Relaxed structures: Pm-3m SmRh(110) on P21 Te2O5(10-1)

5 cells of SmRh(110) on 2 of Te2O5(10-1), with [1-10] along [010]; the film is strained by −4.1% and −4.6% in the plane and +4.5% along its normal. The learned potential PET-MAD placed the film on the substrate, for up to three pairs of terminations. DFT then relaxed up to 6 Å on each side of the interface, with the rest of the substrate held and the rest of the film rigid, and the same atoms of each slab alone.

The interface (80 O, 25 Rh, 25 Sm and 32 Te atoms), relaxed in r2SCAN+rVV10:
162
Lattice="4.6808 0 0 0 16.6225 0 0 0 44.8" pbc="T T F"
O 3.76 1.357 6.86
O 3.76 9.668 6.86
O 3.308 6.881 7.372
O 3.308 15.192 7.372
Te 4.579 5.398 7.969
Te 4.579 13.709 7.969
Te 4.166 0.156 8.114
Te 4.166 8.467 8.114
O 0.825 7.078 8.415
O 0.825 15.389 8.415
O 1.592 4.603 8.618
O 1.592 12.914 8.618
O 0.818 1.357 8.941
O 0.818 9.668 8.941
O 3.154 0.047 9.72
O 3.154 8.358 9.72
O 3.939 5.278 9.817
O 3.939 13.589 9.817
O 2.861 2.749 9.913
O 2.861 11.06 9.913
Te 2.275 4.508 10.473
Te 2.275 12.819 10.473
Te 1.852 1.221 10.553
Te 1.852 9.532 10.553
O 0.983 8.001 11.196
O 0.983 16.313 11.196
O 0.742 2.595 11.413
O 0.742 10.906 11.413
O 3.051 1.174 12.105
O 3.051 9.486 12.105
O 3.36 4.062 12.257
O 3.36 12.373 12.257
Te 0.009 7.54 12.948
Te 0.009 15.851 12.948
Te 4.176 2.538 12.977
Te 4.176 10.849 12.977
O 0.438 0.985 13.575
O 1.652 6.898 13.569
O 0.438 9.296 13.575
O 1.652 15.209 13.569
O 0.71 3.644 13.944
O 0.71 11.956 13.944
O 3.051 2.309 14.522
O 3.051 10.621 14.522
O 2.779 4.969 14.892
O 3.993 7.367 14.898
O 2.779 13.28 14.892
O 3.993 15.678 14.898
Te 1.836 3.416 15.489
Te 2.35 6.725 15.519
Te 1.836 11.727 15.489
Te 2.35 15.036 15.519
O 0.985 1.897 16.14
O 0.985 10.208 16.14
O 0.724 4.744 16.388
O 0.724 13.055 16.388
O 3.064 3.344 17.007
O 3.064 11.655 17.007
O 3.325 6.191 17.255
O 3.325 14.502 17.255
Te 0.009 1.363 17.876
Te 4.176 4.672 17.906
Te 0.009 9.674 17.876
Te 4.176 12.983 17.906
O 1.652 0.721 18.498
O 0.438 3.119 18.503
O 1.652 9.032 18.498
O 0.438 11.43 18.503
O 0.71 5.778 18.873
O 0.71 14.089 18.873
O 3.051 4.443 19.451
O 3.051 12.754 19.451
O 3.993 1.189 19.826
O 2.779 7.102 19.821
O 3.993 9.501 19.826
O 2.779 15.414 19.821
Te 2.35 0.547 20.448
Te 1.836 5.549 20.418
Te 2.35 8.859 20.448
Te 1.836 13.861 20.418
O 1.01 3.984 21.05
O 1.05 12.241 21.061
O 0.754 6.89 21.34
O 0.761 15.064 21.406
O 3.116 5.465 21.924
O 3.14 13.733 21.876
O 3.341 0.038 22.162
O 3.349 8.329 22.217
Te 4.274 11.695 22.304
Te 4.524 3.537 22.66
Te 4.237 6.819 22.895
Te 4.069 15.098 22.99
O 0.778 10.429 23.071
O 1.326 2.486 23.334
O 0.548 5.178 23.368
O 0.095 12.958 23.598
O 0.804 7.861 23.92
O 2.278 14.921 24.028
O 3.193 6.569 24.422
O 3.75 3.516 24.639
Te 1.687 11.27 24.728
O 2.802 1.144 25.23
Te 1.967 2.91 25.206
O 2.644 9.533 25.177
Te 1.865 7.7 25.542
Te 1.835 16.046 25.545
O 3.593 15.492 26.195
O 0.579 2.008 26.515
O 0.475 8.625 26.646
O 2.736 12.098 26.617
O 0.709 5.881 26.656
Sm 4.312 4.032 27.074
Sm 3.919 10.37 27.294
Sm 3.697 13.789 27.718
Sm 3.97 0.66 27.762
Sm 4.092 7.146 28.088
Rh 1.887 2.287 28.175
Rh 1.346 11.78 28.235
O 1.277 13.89 28.172
Rh 1.512 15.98 28.214
Rh 2.007 5.495 28.273
Rh 1.804 8.838 28.402
Sm 1.411 3.854 30.429
Rh 3.77 2.231 30.534
Rh 3.79 12.135 30.542
Sm 1.385 13.848 30.455
Sm 1.433 0.581 30.645
Rh 3.823 5.468 30.612
Rh 3.835 8.849 30.605
Sm 1.469 10.513 30.589
Rh 3.749 15.535 30.604
Sm 1.513 7.152 30.661
Sm 3.732 0.538 33.13
Rh 1.392 2.2 33.13
Sm 3.732 3.862 33.13
Rh 1.392 5.524 33.13
Sm 3.732 7.187 33.13
Rh 1.392 8.849 33.13
Sm 3.732 10.511 33.13
Rh 1.392 12.173 33.13
Sm 3.732 13.835 33.13
Rh 1.392 15.498 33.13
Sm 1.392 0.538 35.578
Sm 1.392 3.862 35.578
Sm 1.392 7.187 35.578
Sm 1.392 10.511 35.578
Sm 1.392 13.836 35.578
Rh 3.731 2.199 35.665
Rh 3.731 5.524 35.665
Rh 3.731 8.848 35.665
Rh 3.731 12.173 35.665
Rh 3.731 15.497 35.665
Rh 1.39 2.2 37.835
Rh 1.39 5.525 37.835
Rh 1.39 8.849 37.835
Rh 1.39 12.174 37.835
Rh 1.39 15.498 37.835
Sm 3.734 0.539 38.128
Sm 3.734 3.863 38.128
Sm 3.734 7.188 38.128
Sm 3.734 10.512 38.128
Sm 3.734 13.837 38.128

The strained slab of Pm-3m SmRh(110) alone (25 Rh and 25 Sm atoms), relaxed in r2SCAN+rVV10:
50
Lattice="4.6808 0 0 0 16.6225 0 0 0 23.04" pbc="T T F"
Sm 3.853 0.539 6.257
Sm 3.853 3.863 6.257
Sm 3.853 7.188 6.257
Sm 3.853 10.512 6.257
Sm 3.853 13.837 6.257
Rh 1.512 2.201 6.657
Rh 1.512 5.525 6.657
Rh 1.512 8.85 6.657
Rh 1.512 12.174 6.657
Rh 1.512 15.499 6.657
Rh 3.853 2.201 8.814
Rh 3.853 5.525 8.814
Rh 3.853 8.85 8.814
Rh 3.853 12.174 8.814
Rh 3.853 15.499 8.814
Sm 1.512 0.538 8.956
Sm 1.512 3.863 8.956
Sm 1.512 7.187 8.956
Sm 1.512 10.512 8.956
Sm 1.512 13.836 8.956
Sm 3.853 0.538 11.52
Rh 1.512 2.201 11.52
Sm 3.853 3.863 11.52
Rh 1.512 5.525 11.52
Sm 3.853 7.187 11.52
Rh 1.512 8.85 11.52
Sm 3.853 10.512 11.52
Rh 1.512 12.174 11.52
Sm 3.853 13.836 11.52
Rh 1.512 15.499 11.52
Sm 1.513 0.538 13.967
Sm 1.513 3.863 13.967
Sm 1.513 7.188 13.967
Sm 1.513 10.512 13.967
Sm 1.513 13.837 13.967
Rh 3.851 2.2 14.054
Rh 3.851 5.525 14.054
Rh 3.851 8.849 14.054
Rh 3.851 12.174 14.054
Rh 3.851 15.498 14.054
Rh 1.511 2.201 16.224
Rh 1.511 5.526 16.224
Rh 1.511 8.85 16.224
Rh 1.511 12.175 16.224
Rh 1.511 15.499 16.224
Sm 3.854 0.54 16.517
Sm 3.854 3.864 16.517
Sm 3.854 7.189 16.517
Sm 3.854 10.513 16.517
Sm 3.854 13.838 16.517
